Relaxed structures from a DFT study of these cases, among others:
- dicarbonyl(cyclopentadienyl)(ethyl)ruthenium adsorbed on a full inhibitor layer of acetylacetone (enol) (bound by Hacac + NH2* → C5H7O2* + NH3; 3.4 per nm²) on amorphous Si3N4 with 4.3 NH2 and 4.3 NH per nm²
- the reaction [C5H7O2]* + RuCpEt(CO)2 → [C5H7O2]Ru(C5H5)Et(CO)* + CO (RuCpEt(CO)2 = dicarbonyl(cyclopentadienyl)(ethyl)ruthenium) at a full inhibitor layer of acetylacetone (enol) (bound by Hacac + NH2* → C5H7O2* + NH3; 3.4 per nm²) on amorphous Si3N4 with 4.3 NH2 and 4.3 NH per nm²
- the reaction RuCpEt(CO)2 → RuC9H10O2* (in which the surface's Si-N bond parts; RuCpEt(CO)2 = dicarbonyl(cyclopentadienyl)(ethyl)ruthenium) at a full inhibitor layer of acetylacetone (enol) (bound by Hacac + NH2* → C5H7O2* + NH3; 3.4 per nm²) on amorphous Si3N4 with 4.3 NH2 and 4.3 NH per nm²
- the reaction N-H* + RuCpEt(CO)2 → N-RuEt(CO)2* + CpH (RuCpEt(CO)2 = dicarbonyl(cyclopentadienyl)(ethyl)ruthenium) at a full inhibitor layer of acetylacetone (enol) (bound by Hacac + NH2* → C5H7O2* + NH3; 3.4 per nm²) on amorphous Si3N4 with 4.3 NH2 and 4.3 NH per nm²
- the reaction RuCpEt(CO)2 → Ru(C5H5)Et(CO)* + CO (RuCpEt(CO)2 = dicarbonyl(cyclopentadienyl)(ethyl)ruthenium) at a full inhibitor layer of acetylacetone (enol) (bound by Hacac + NH2* → C5H7O2* + NH3; 3.4 per nm²) on amorphous Si3N4 with 4.3 NH2 and 4.3 NH per nm²
- dicarbonyl(cyclopentadienyl)(ethyl)ruthenium adsorbed on a full inhibitor layer of acetylacetone (enol) (bound by Hacac + NH2* → C5H7O2* + NH3; 3.4 per nm²), less one molecule per cell, on amorphous Si3N4 with 4.3 NH2 and 4.3 NH per nm²
- the reaction RuCpEt(CO)2 → RuC9H10O2* (in which the surface's Si-N bond parts; RuCpEt(CO)2 = dicarbonyl(cyclopentadienyl)(ethyl)ruthenium) at a full inhibitor layer of acetylacetone (enol) (bound by Hacac + NH2* → C5H7O2* + NH3; 3.4 per nm²), less one molecule per cell, on amorphous Si3N4 with 4.3 NH2 and 4.3 NH per nm²
- the reaction [C5H7O2]* + RuCpEt(CO)2 → [C5H7O2]Ru(C5H5)Et(CO)* + CO (RuCpEt(CO)2 = dicarbonyl(cyclopentadienyl)(ethyl)ruthenium) at a full inhibitor layer of acetylacetone (enol) (bound by Hacac + NH2* → C5H7O2* + NH3; 3.4 per nm²), less one molecule per cell, on amorphous Si3N4 with 4.3 NH2 and 4.3 NH per nm²

They can include metastable forms and reference structures, such as a clean host or a free molecule. Learned potentials proposed many of the starting structures, and made any amorphous part.

A slab (C29H58N42O10RuSi31), relaxed in r2SCAN+rVV10 with the first 39 atoms held:
171
Lattice="10.7284 0 0 0.5929 10.8538 0 0 0 32.5" pbc="T T F"
H 2.188 4.547 6
H 5.754 2.33 6.18
H 10.494 4.261 6.169
H 3.997 7.335 6.398
H 6.981 8.052 6.418
H 3.483 2.948 6.589
H 6.258 10.457 6.727
H 5.228 4.859 6.786
Si 1.007 4.577 6.898
H 1.956 8.568 7.009
H 10.335 1.802 7.179
N 3.734 6.919 7.282
Si 5.192 1.868 7.478
N 3.711 2.662 7.536
N 8.811 6.255 7.483
H 2.967 10.382 7.474
N 5.474 0.144 7.553
H 8.732 0.884 7.606
H 11.187 8.916 7.608
N 0.959 6.191 7.706
Si 7.428 7.49 7.714
N 8.138 0.096 7.828
Si 4.791 5.75 7.882
Si 2.231 7.385 7.867
N 10.335 8.554 8.019
N 1.193 3.546 8.275
Si 10.277 6.88 8.401
N 3.258 10.443 8.433
Si 10.619 2.415 8.501
N 6.178 6.616 8.522
Si 6.697 0.455 8.707
N 6.376 2.136 8.839
Si 2.889 3.427 8.774
Si 9.291 9.658 8.783
Si 8.696 4.95 8.914
N 7.897 8.588 8.904
N 9.094 3.269 8.985
N 3.942 4.813 9.137
N 2.371 7.853 9.543
N 0.545 1.133 9.55
Si 2.266 0.798 9.613
Si 3.489 9.264 9.637
Si 7.496 3.026 9.838
N 9.794 5.967 9.786
N 7.275 4.739 9.897
N 3.07 2.273 10.004
N 4.988 8.639 10.019
Si 6.646 8.92 10.043
Si 6.426 6.2 10.215
N 7.115 10.531 10.348
N 9.66 10.513 10.312
Si 3.931 5.099 10.824
N 3.434 10.571 10.804
Si 10.543 0.255 10.89
Si 1.966 7.076 11.109
N 7.051 7.585 11.09
N 5.014 6.292 11.244
N 2.313 5.343 11.322
N 7.776 2.435 11.449
Si 10.025 5.755 11.449
Si 8.443 10.345 11.512
Si 3.667 2.452 11.618
N 4.656 3.794 11.599
Si 4.706 7.955 11.634
N 0.98 9.683 11.631
N 11.107 7.056 11.739
N 10.513 4.11 11.777
N 3.04 7.991 12.143
N 4.756 1.272 12.199
N 10.503 1.362 12.244
Si 9.433 2.764 12.279
Si 1.416 4.228 12.336
Si 4.397 10.703 12.259
Si 10.654 8.569 12.432
N 8.971 8.862 12.367
Si 6.455 1.722 12.528
H 5.094 4.065 12.469
N 8.728 6.032 12.535
Si 7.931 7.517 12.521
N 2.225 2.708 12.594
N 5.295 9.281 12.602
N 7.428 0.392 12.914
Si 2.159 9.352 12.871
Si 1.277 1.371 13.201
H 8.531 5.287 13.198
N 2.955 10.835 13.307
H 5.321 9.085 13.606
O 6.252 2.866 13.725
H 3.667 5.969 13.72
H 7.748 10.656 13.692
N 9.052 3.227 13.871
O 1.171 4.856 13.888
O 6.992 7.587 13.911
N 0.88 8.774 13.884
H 3.756 4.254 14.192
H 9.778 3.694 14.411
H 8.609 2.537 14.461
H 6.223 5.227 14.49
C 3.459 5.255 14.52
H 1.008 8.075 14.605
O 0.739 1.613 14.751
C 2.012 5.229 14.849
H 10.105 10.847 14.772
O 5.58 0.262 14.978
C 6.307 3.159 15.02
H 9.322 8.512 14.956
H 9.271 6.755 15.084
O 4.408 8.138 15.056
H 3.364 1.764 15.214
C 7.373 7.717 15.19
C 6.607 4.593 15.289
H 7.693 4.73 15.332
H 4.043 5.532 15.39
C 8.83 7.68 15.465
C 9.261 0.158 15.821
H 9.124 1.233 15.948
C 1.409 1.269 15.876
C 5.751 0.904 16.017
C 2.708 1.958 16.067
C 6.119 2.297 16.055
H 2.535 3.037 16.122
O 10.066 4.791 16.129
C 1.58 5.562 16.095
C 5.031 7.984 16.106
H 8.933 10.487 16.07
H 6.193 4.912 16.244
C 6.469 7.857 16.197
H 9.042 7.774 16.526
C 10.984 5.423 16.66
C 10.96 10.525 16.719
C 0.908 0.378 16.761
H 2.34 5.944 16.763
H 3.195 1.641 16.985
H 6.203 2.746 17.036
H 6.893 7.873 17.194
H 3.261 8.26 17.295
H 5.227 10.488 17.307
C 5.541 0.236 17.355
H 9 3.096 17.39
C 4.279 7.892 17.417
O 10.763 9.578 17.484
H 6.969 10.411 17.546
H 1.529 0.136 17.615
H 4.244 6.844 17.734
H 10.921 7.191 17.869
C 10.79 6.11 17.987
H 5.478 0.946 18.179
H 4.787 8.435 18.217
C 8.567 2.831 18.344
H 9.802 5.897 18.387
H 8.946 0.619 18.549
H 0.819 5.778 18.702
C 8.554 1.536 18.959
O 1.838 2.973 19.025
H 7.785 4.795 19.047
C 7.933 3.741 19.224
C 0.782 2.943 19.493
C 7.904 1.664 20.216
Ru 9.826 2.933 20.238
H 1.026 0.268 20.442
C 7.53 3.018 20.395
H 10.692 10.587 20.658
H 7.76 0.871 20.933
C 0.211 0.211 21.167
H 7.018 3.429 21.251
C 10.313 4.341 21.335
C 10.59 1.577 21.73
O 10.596 5.246 21.989
H 1.126 10.389 21.967
H 0.731 2.012 22.223
H 9.799 1.506 22.481

A slab (C29H58N42O10RuSi31), relaxed in r2SCAN+rVV10 with the first 39 atoms held:
171
Lattice="10.7284 0 0 0.5929 10.8538 0 0 0 32.5" pbc="T T F"
H 2.188 4.547 6
H 5.754 2.33 6.18
H 10.494 4.261 6.169
H 3.997 7.335 6.398
H 6.981 8.052 6.418
H 3.483 2.948 6.589
H 6.258 10.457 6.727
H 5.228 4.859 6.786
Si 1.007 4.577 6.898
H 1.956 8.568 7.009
H 10.335 1.802 7.179
N 3.734 6.919 7.282
Si 5.192 1.868 7.478
N 3.711 2.662 7.536
N 8.811 6.255 7.483
H 2.967 10.382 7.474
N 5.474 0.144 7.553
H 8.732 0.884 7.606
H 11.187 8.916 7.608
N 0.959 6.191 7.706
Si 7.428 7.49 7.714
N 8.138 0.096 7.828
Si 4.791 5.75 7.882
Si 2.231 7.385 7.867
N 10.335 8.554 8.019
N 1.193 3.546 8.275
Si 10.277 6.88 8.401
N 3.258 10.443 8.433
Si 10.619 2.415 8.501
N 6.178 6.616 8.522
Si 6.697 0.455 8.707
N 6.376 2.136 8.839
Si 2.889 3.427 8.774
Si 9.291 9.658 8.783
Si 8.696 4.95 8.914
N 7.897 8.588 8.904
N 9.094 3.269 8.985
N 3.942 4.813 9.137
N 2.371 7.853 9.543
Si 2.265 0.798 9.611
N 0.544 1.134 9.553
Si 3.489 9.264 9.635
Si 7.496 3.026 9.839
N 9.793 5.967 9.787
N 7.276 4.738 9.897
N 3.073 2.272 10.002
N 4.988 8.638 10.016
Si 6.646 8.92 10.043
Si 6.427 6.2 10.215
N 7.116 10.531 10.348
N 9.66 10.511 10.317
Si 3.931 5.101 10.824
N 3.432 10.571 10.8
Si 10.544 0.253 10.895
Si 1.965 7.078 11.11
N 7.055 7.584 11.087
N 5.015 6.293 11.244
N 2.313 5.345 11.324
N 7.776 2.437 11.452
Si 10.024 5.756 11.451
Si 8.441 10.344 11.516
Si 3.67 2.454 11.615
N 4.66 3.795 11.597
Si 4.705 7.956 11.632
N 0.979 9.68 11.639
N 11.105 7.057 11.742
N 10.511 4.109 11.778
N 3.04 7.992 12.142
N 4.757 1.272 12.199
N 10.508 1.36 12.251
Si 9.436 2.762 12.283
Si 1.415 4.228 12.335
Si 4.397 10.703 12.25
Si 10.652 8.568 12.44
N 8.967 8.862 12.377
Si 6.456 1.726 12.528
H 5.086 4.065 12.473
N 8.729 6.035 12.541
Si 7.926 7.517 12.523
N 2.229 2.711 12.585
N 5.302 9.287 12.589
N 7.422 0.393 12.918
Si 2.16 9.348 12.877
Si 1.288 1.374 13.198
H 8.525 5.286 13.198
N 2.959 10.833 13.302
H 5.319 9.085 13.591
O 6.216 2.847 13.74
H 7.747 10.659 13.7
H 3.661 5.968 13.755
N 9.052 3.207 13.876
O 1.165 4.846 13.89
O 6.964 7.584 13.897
N 0.88 8.771 13.891
H 3.751 4.247 14.207
H 9.768 3.685 14.421
H 6.212 5.22 14.421
H 8.625 2.507 14.468
C 3.447 5.243 14.545
H 1.008 8.074 14.614
H 9.543 0.115 14.777
O 0.802 1.634 14.765
C 1.998 5.209 14.86
C 6.37 3.175 15.017
O 4.347 8.152 14.969
H 9.269 8.466 15.003
O 5.693 0.258 15.117
H 9.197 6.712 15.142
H 3.471 1.686 15.175
C 6.613 4.626 15.241
C 7.304 7.694 15.189
H 7.691 4.799 15.298
H 4.023 5.51 15.424
C 8.754 7.642 15.505
C 9.33 0.158 15.845
C 1.505 1.205 15.84
C 2.824 1.859 16.04
C 4.941 8.041 16.042
C 6.041 0.912 16.102
H 9.19 1.213 16.099
C 6.334 2.325 16.077
H 2.68 2.938 16.146
O 10.053 4.711 16.138
C 1.552 5.535 16.105
H 9.016 10.453 16.069
H 6.177 4.958 16.182
C 6.371 7.84 16.168
H 8.937 7.741 16.571
C 1.023 0.263 16.679
C 10.954 5.375 16.656
C 11.056 10.447 16.656
H 2.303 5.92 16.782
H 3.319 1.479 16.931
H 6.519 2.794 17.037
H 3.122 8.33 17.14
H 6.765 7.836 17.177
C 4.173 8.122 17.339
O 10.867 9.472 17.389
H 6.781 10.045 17.366
C 6.13 0.271 17.467
H 2.27 10.799 17.482
H 10.874 7.15 17.859
H 4.268 7.183 17.894
H 5.233 0.521 18.041
H 6.988 0.646 18.029
C 10.73 6.071 17.976
H 4.583 8.906 17.982
H 9.985 3.033 18.177
H 9.723 5.868 18.338
O 3.192 4.208 18.733
H 0.74 5.735 18.71
H 10.116 0.464 19.008
C 10.055 2.689 19.2
C 2.476 3.504 19.302
C 10.123 1.344 19.633
O 3.269 0.117 19.741
C 2.539 0.989 19.944
Ru 1.353 2.369 20.232
C 10.108 3.526 20.366
H 10.062 4.602 20.378
C 10.219 1.338 21.063
C 10.193 2.686 21.503
H 10.271 0.462 21.69
H 3.519 3.082 21.736
C 2.478 2.887 21.996
H 2.053 3.835 22.337
H 10.27 3.019 22.526
H 2.862 0.892 22.771
C 2.409 1.834 23.088
H 1.383 1.612 23.389
H 2.944 2.167 23.986

A slab (C29H58N42O10RuSi31), relaxed in r2SCAN+rVV10 with the first 39 atoms held:
171
Lattice="10.7284 0 0 0.5929 10.8538 0 0 0 32.5" pbc="T T F"
H 2.188 4.547 6
H 5.754 2.33 6.18
H 10.494 4.261 6.169
H 3.997 7.335 6.398
H 6.981 8.052 6.418
H 3.483 2.948 6.589
H 6.258 10.457 6.727
H 5.228 4.859 6.786
Si 1.007 4.577 6.898
H 1.956 8.568 7.009
H 10.335 1.802 7.179
N 3.734 6.919 7.282
Si 5.192 1.868 7.478
N 3.711 2.662 7.536
N 8.811 6.255 7.483
H 2.967 10.382 7.474
N 5.474 0.144 7.553
H 8.732 0.884 7.606
H 11.187 8.916 7.608
N 0.959 6.191 7.706
Si 7.428 7.49 7.714
N 8.138 0.096 7.828
Si 4.791 5.75 7.882
Si 2.231 7.385 7.867
N 10.335 8.554 8.019
N 1.193 3.546 8.275
Si 10.277 6.88 8.401
N 3.258 10.443 8.433
Si 10.619 2.415 8.501
N 6.178 6.616 8.522
Si 6.697 0.455 8.707
N 6.376 2.136 8.839
Si 2.889 3.427 8.774
Si 9.291 9.658 8.783
Si 8.696 4.95 8.914
N 7.897 8.588 8.904
N 9.094 3.269 8.985
N 3.942 4.813 9.137
N 2.371 7.853 9.543
Si 2.265 0.798 9.611
N 0.544 1.134 9.552
Si 3.489 9.264 9.635
Si 7.496 3.026 9.839
N 9.794 5.967 9.787
N 7.276 4.738 9.897
N 3.073 2.272 10.002
N 4.988 8.638 10.016
Si 6.647 8.919 10.043
Si 6.427 6.2 10.215
N 7.116 10.531 10.348
N 9.66 10.512 10.316
Si 3.931 5.1 10.824
N 3.433 10.571 10.801
Si 10.544 0.253 10.895
Si 1.965 7.078 11.11
N 7.055 7.584 11.087
N 5.015 6.293 11.244
N 2.313 5.345 11.323
N 7.776 2.436 11.452
Si 10.024 5.755 11.451
Si 8.441 10.343 11.516
Si 3.67 2.453 11.615
N 4.66 3.795 11.597
Si 4.706 7.956 11.632
N 0.979 9.68 11.637
N 11.106 7.056 11.742
N 10.512 4.109 11.778
N 3.04 7.992 12.142
N 4.757 1.271 12.2
N 10.508 1.36 12.251
Si 9.436 2.762 12.284
Si 1.416 4.228 12.335
Si 4.397 10.703 12.251
Si 10.653 8.568 12.439
N 8.968 8.862 12.375
Si 6.456 1.725 12.529
H 5.091 4.063 12.471
N 8.729 6.034 12.54
Si 7.927 7.517 12.523
N 2.229 2.71 12.585
N 5.301 9.285 12.59
N 7.423 0.391 12.918
Si 2.16 9.348 12.876
Si 1.287 1.373 13.198
H 8.526 5.286 13.198
N 2.959 10.833 13.302
H 5.318 9.083 13.593
O 6.223 2.847 13.74
H 3.666 5.976 13.748
H 7.749 10.658 13.7
N 9.053 3.211 13.877
O 1.169 4.848 13.888
O 6.969 7.584 13.899
N 0.88 8.772 13.89
H 3.755 4.255 14.194
H 9.77 3.689 14.421
H 6.204 5.22 14.432
H 8.623 2.515 14.471
C 3.453 5.249 14.536
H 1.008 8.075 14.613
H 9.544 0.108 14.784
O 0.797 1.632 14.763
C 2.005 5.215 14.855
C 6.357 3.172 15.021
O 4.358 8.156 14.976
H 9.276 8.466 15.005
O 5.688 0.25 15.107
H 9.208 6.711 15.132
H 3.467 1.674 15.167
C 6.606 4.622 15.248
C 7.313 7.691 15.19
H 7.686 4.79 15.298
H 4.03 5.513 15.415
C 8.764 7.638 15.502
C 1.5 1.21 15.842
C 9.323 0.161 15.85
C 2.822 1.858 16.032
C 4.952 8.035 16.047
C 6.024 0.904 16.097
H 9.177 1.218 16.093
C 6.302 2.321 16.078
H 2.684 2.939 16.129
O 10.066 4.714 16.134
C 1.563 5.542 16.1
H 9.01 10.455 16.073
H 6.177 4.952 16.192
C 6.382 7.834 16.171
H 8.949 7.731 16.569
C 1.014 0.278 16.691
C 10.967 5.374 16.655
C 11.046 10.462 16.673
H 2.316 5.926 16.775
H 3.318 1.485 16.926
H 6.462 2.788 17.043
H 6.778 7.826 17.179
H 3.137 8.33 17.151
C 4.184 8.103 17.346
O 10.856 9.496 17.417
H 6.779 10.034 17.354
C 6.12 0.259 17.458
H 2.262 10.821 17.496
H 10.869 7.14 17.871
H 4.264 7.15 17.88
H 5.223 0.501 18.036
H 6.976 0.639 18.019
C 10.747 6.058 17.983
H 4.607 8.865 18.006
H 10.076 2.983 18.235
H 9.749 5.834 18.356
O 3.275 4.19 18.649
H 0.773 5.731 18.704
H 10.244 0.429 19.097
C 10.178 2.655 19.261
C 2.597 3.49 19.268
O 3.349 0.058 19.724
C 10.264 1.317 19.71
C 2.661 0.96 19.947
Ru 1.507 2.364 20.249
C 10.258 3.51 20.412
H 10.203 4.586 20.411
C 10.401 1.332 21.137
H 4.526 3.59 21.152
C 10.38 2.686 21.559
H 4.543 1.905 21.661
H 10.475 0.466 21.775
C 4.155 2.895 21.909
C 2.64 2.904 21.997
H 2.286 3.902 22.269
H 10.485 3.034 22.575
H 2.305 2.21 22.772
H 4.604 3.189 22.864

A slab (C20H48N42O8Si31), relaxed in r2SCAN+rVV10 with the first 39 atoms held:
149
Lattice="10.7284 0 0 0.5929 10.8538 0 0 0 27.5" pbc="T T F"
H 2.188 4.547 6
H 5.754 2.33 6.18
H 10.494 4.261 6.169
H 3.997 7.335 6.398
H 6.981 8.052 6.417
H 3.483 2.948 6.589
H 6.258 10.457 6.727
H 5.228 4.859 6.786
Si 1.007 4.577 6.898
H 1.956 8.568 7.009
H 10.335 1.802 7.178
N 3.734 6.919 7.282
Si 5.192 1.868 7.478
N 3.711 2.662 7.536
N 8.811 6.255 7.483
H 2.967 10.382 7.474
N 5.474 0.144 7.553
H 8.732 0.884 7.605
H 11.187 8.916 7.608
N 0.959 6.191 7.706
Si 7.428 7.49 7.714
N 8.138 0.096 7.828
Si 4.791 5.75 7.882
Si 2.231 7.385 7.867
N 10.335 8.554 8.019
N 1.193 3.546 8.275
Si 10.277 6.88 8.401
N 3.258 10.443 8.433
Si 10.619 2.415 8.501
N 6.178 6.616 8.522
Si 6.697 0.455 8.707
N 6.376 2.136 8.839
Si 2.889 3.427 8.774
Si 9.291 9.658 8.783
Si 8.696 4.95 8.914
N 7.897 8.588 8.904
N 9.094 3.269 8.985
N 3.942 4.813 9.137
N 2.371 7.853 9.543
Si 2.266 0.799 9.611
N 0.545 1.133 9.55
Si 3.489 9.264 9.635
Si 7.496 3.026 9.838
N 9.793 5.967 9.787
N 7.275 4.739 9.896
N 3.071 2.273 10.003
N 4.988 8.639 10.015
Si 6.647 8.92 10.043
Si 6.427 6.2 10.215
N 7.115 10.532 10.348
N 9.661 10.513 10.315
Si 3.931 5.1 10.824
N 3.431 10.571 10.801
Si 10.547 0.252 10.893
Si 1.964 7.078 11.111
N 7.054 7.585 11.088
N 5.016 6.292 11.245
N 2.313 5.344 11.324
N 7.777 2.435 11.448
Si 10.023 5.755 11.451
Si 8.443 10.347 11.514
Si 3.668 2.453 11.618
N 4.659 3.794 11.597
Si 4.706 7.955 11.631
N 0.983 9.677 11.629
N 11.105 7.056 11.744
N 10.51 4.109 11.781
N 3.042 7.991 12.143
N 4.758 1.271 12.197
N 10.511 1.357 12.25
Si 9.437 2.758 12.284
Si 1.415 4.229 12.339
Si 4.399 10.702 12.251
Si 10.654 8.57 12.437
N 8.97 8.864 12.373
Si 6.456 1.726 12.526
H 5.086 4.064 12.472
N 8.724 6.034 12.538
Si 7.929 7.52 12.522
N 2.229 2.712 12.592
N 5.302 9.284 12.591
N 7.425 0.394 12.918
Si 2.16 9.351 12.874
Si 1.286 1.371 13.204
H 8.534 5.295 13.21
N 2.962 10.834 13.301
H 5.317 9.081 13.594
O 6.213 2.849 13.736
H 7.753 10.66 13.701
H 3.636 6.016 13.774
N 9.051 3.189 13.878
O 1.165 4.853 13.891
O 6.979 7.595 13.904
N 0.878 8.783 13.886
H 3.757 4.289 14.193
H 9.749 3.698 14.42
H 6.236 5.224 14.396
H 8.649 2.477 14.473
C 3.438 5.273 14.551
H 0.993 8.111 14.634
O 0.795 1.619 14.769
H 9.524 0.097 14.859
C 1.99 5.214 14.868
C 6.373 3.183 15.01
O 4.379 8.165 14.994
H 9.286 8.511 15.006
O 5.686 0.267 15.112
H 3.468 1.697 15.143
H 9.239 6.753 15.097
C 6.619 4.635 15.229
C 7.335 7.709 15.191
H 7.696 4.806 15.31
H 4.016 5.533 15.432
C 8.788 7.667 15.491
C 9.342 0.155 15.934
C 1.512 1.225 15.852
C 2.831 1.892 16.011
C 6.015 0.928 16.099
C 6.326 2.336 16.072
H 2.682 2.973 16.085
O 10.012 4.766 16.056
C 1.537 5.506 16.12
C 4.979 8.035 16.06
H 9.212 1.212 16.18
H 6.164 4.976 16.157
C 6.41 7.849 16.18
H 9.038 10.448 16.187
C 10.929 5.338 16.648
H 8.985 7.738 16.557
C 1.048 0.305 16.722
C 11.1 10.441 16.702
H 2.283 5.876 16.811
H 3.343 1.541 16.904
H 6.509 2.805 17.033
H 6.814 7.847 17.185
H 3.164 8.313 17.173
C 4.209 8.07 17.361
O 10.97 9.413 17.364
H 6.57 10.073 17.39
H 1.713 0.014 17.527
C 6.063 0.298 17.473
H 4.279 7.097 17.859
H 6.988 0.562 17.99
C 10.708 5.909 18.028
H 10.889 6.989 18.016
H 5.238 0.684 18.08
H 4.641 8.799 18.051
H 9.691 5.703 18.357
H 0.689 5.475 18.737

A slab (C29H58N42O10RuSi31), relaxed in r2SCAN+rVV10 with the first 39 atoms held:
171
Lattice="10.7284 0 0 0.5929 10.8538 0 0 0 32.5" pbc="T T F"
H 2.188 4.547 6
H 5.754 2.33 6.18
H 10.494 4.261 6.169
H 3.997 7.335 6.398
H 6.981 8.052 6.418
H 3.483 2.948 6.589
H 6.258 10.457 6.727
H 5.228 4.859 6.786
Si 1.007 4.577 6.898
H 1.956 8.568 7.009
H 10.335 1.802 7.179
N 3.734 6.919 7.282
Si 5.192 1.868 7.478
N 3.711 2.662 7.536
N 8.811 6.255 7.483
H 2.967 10.382 7.474
N 5.474 0.144 7.553
H 8.732 0.884 7.606
H 11.187 8.916 7.608
N 0.959 6.191 7.706
Si 7.428 7.49 7.714
N 8.138 0.096 7.828
Si 4.791 5.75 7.882
Si 2.231 7.385 7.867
N 10.335 8.554 8.019
N 1.193 3.546 8.275
Si 10.277 6.88 8.401
N 3.258 10.443 8.433
Si 10.619 2.415 8.501
N 6.178 6.616 8.522
Si 6.697 0.455 8.707
N 6.376 2.136 8.839
Si 2.889 3.427 8.774
Si 9.291 9.658 8.783
Si 8.696 4.95 8.914
N 7.897 8.588 8.904
N 9.094 3.269 8.985
N 3.942 4.813 9.137
N 2.371 7.853 9.543
Si 2.264 0.797 9.613
N 0.544 1.134 9.552
Si 3.49 9.263 9.636
Si 7.494 3.025 9.837
N 9.792 5.969 9.784
N 7.276 4.739 9.898
N 3.067 2.274 10.006
N 4.989 8.639 10.017
Si 6.648 8.921 10.045
Si 6.429 6.201 10.216
N 7.116 10.532 10.346
N 9.661 10.512 10.315
Si 3.934 5.098 10.825
N 3.431 10.569 10.804
Si 10.541 0.26 10.895
Si 1.972 7.073 11.107
N 7.05 7.588 11.096
N 5.018 6.29 11.244
N 2.319 5.343 11.329
N 7.771 2.429 11.444
Si 10.028 5.756 11.444
Si 8.442 10.346 11.515
Si 3.667 2.453 11.619
N 4.659 3.792 11.598
Si 4.714 7.954 11.633
N 0.978 9.688 11.64
N 11.111 7.056 11.731
N 10.52 4.108 11.759
N 3.046 7.99 12.139
N 4.753 1.269 12.196
N 10.504 1.368 12.251
Si 9.428 2.77 12.267
Si 1.414 4.228 12.337
Si 4.398 10.701 12.256
Si 10.657 8.564 12.428
N 8.975 8.864 12.372
Si 6.449 1.722 12.527
H 5.1 4.06 12.467
N 8.738 6.037 12.535
Si 7.937 7.518 12.528
N 2.23 2.711 12.6
N 5.3 9.283 12.597
N 7.415 0.39 12.913
Si 2.164 9.345 12.867
Si 1.285 1.372 13.203
H 8.537 5.274 13.181
N 2.956 10.83 13.31
H 5.329 9.083 13.6
O 6.224 2.86 13.726
H 7.745 10.658 13.697
N 9.025 3.297 13.825
H 3.585 6.018 13.833
O 1.145 4.843 13.893
O 7.007 7.594 13.921
N 0.892 8.744 13.881
H 3.751 4.281 14.174
H 8.46 2.731 14.436
H 9.742 3.754 14.387
H 6.155 5.237 14.439
C 3.41 5.238 14.579
H 1.035 8.006 14.559
O 0.737 1.628 14.744
C 1.966 5.13 14.9
C 6.311 3.183 15.016
O 4.409 8.125 15.001
H 9.333 8.472 15.027
H 10.392 10.411 14.959
O 5.614 0.282 15.054
H 9.121 1.148 15.071
H 9.254 6.714 15.136
C 6.572 4.632 15.244
C 7.365 7.706 15.209
H 7.652 4.803 15.273
H 3.312 1.193 15.408
H 3.988 5.472 15.468
C 8.818 7.642 15.515
C 9.212 0.211 15.611
H 8.825 10.633 15.798
H 2.85 2.832 15.873
C 1.281 1.398 15.951
O 9.961 4.691 16.042
C 5.878 0.926 16.074
C 2.708 1.775 16.109
C 6.206 2.334 16.07
C 5.005 7.97 16.067
H 6.166 4.96 16.199
C 1.521 5.305 16.177
C 6.441 7.845 16.197
H 8.998 7.707 16.587
C 10.916 5.095 16.705
C 9.92 0.404 16.906
H 2.28 5.578 16.898
C 0.54 0.889 16.969
H 6.347 2.797 17.04
H 3.056 1.587 17.124
H 3.163 8.068 17.142
H 6.837 7.857 17.205
C 5.867 0.278 17.431
C 4.214 7.884 17.354
H 5.909 10.198 17.394
H 6.901 0.065 17.731
H 4.334 6.893 17.803
O 9.293 0.055 17.937
H 1.007 0.84 17.945
H 4.575 8.599 18.097
H 5.457 0.937 18.196
C 10.748 5.376 18.177
H 9.694 5.338 18.446
H 0.449 6.344 18.445
H 9.686 2.399 18.845
H 0.549 4.614 18.757
H 1.601 8.746 18.85
C 10.094 2.088 19.816
H 0.452 2.244 19.766
C 1.308 9.184 19.795
H 2.12 0.061 19.968
Ru 10.407 10.841 19.963
C 8.07 0.244 20.427
C 1.876 10.357 20.359
H 10.407 7.818 20.481
C 11.004 8.703 20.634
O 6.97 0.372 20.784
H 9.777 4.005 20.814
C 9.512 2.945 20.928
H 8.423 2.882 20.955
C 1.147 10.653 21.557
C 10.882 9.636 21.715
H 9.874 2.629 21.909
H 0.76 0.598 22.25
H 10.193 9.556 22.542
O 4.172 2.551 24.695
C 4.69 3.028 25.573
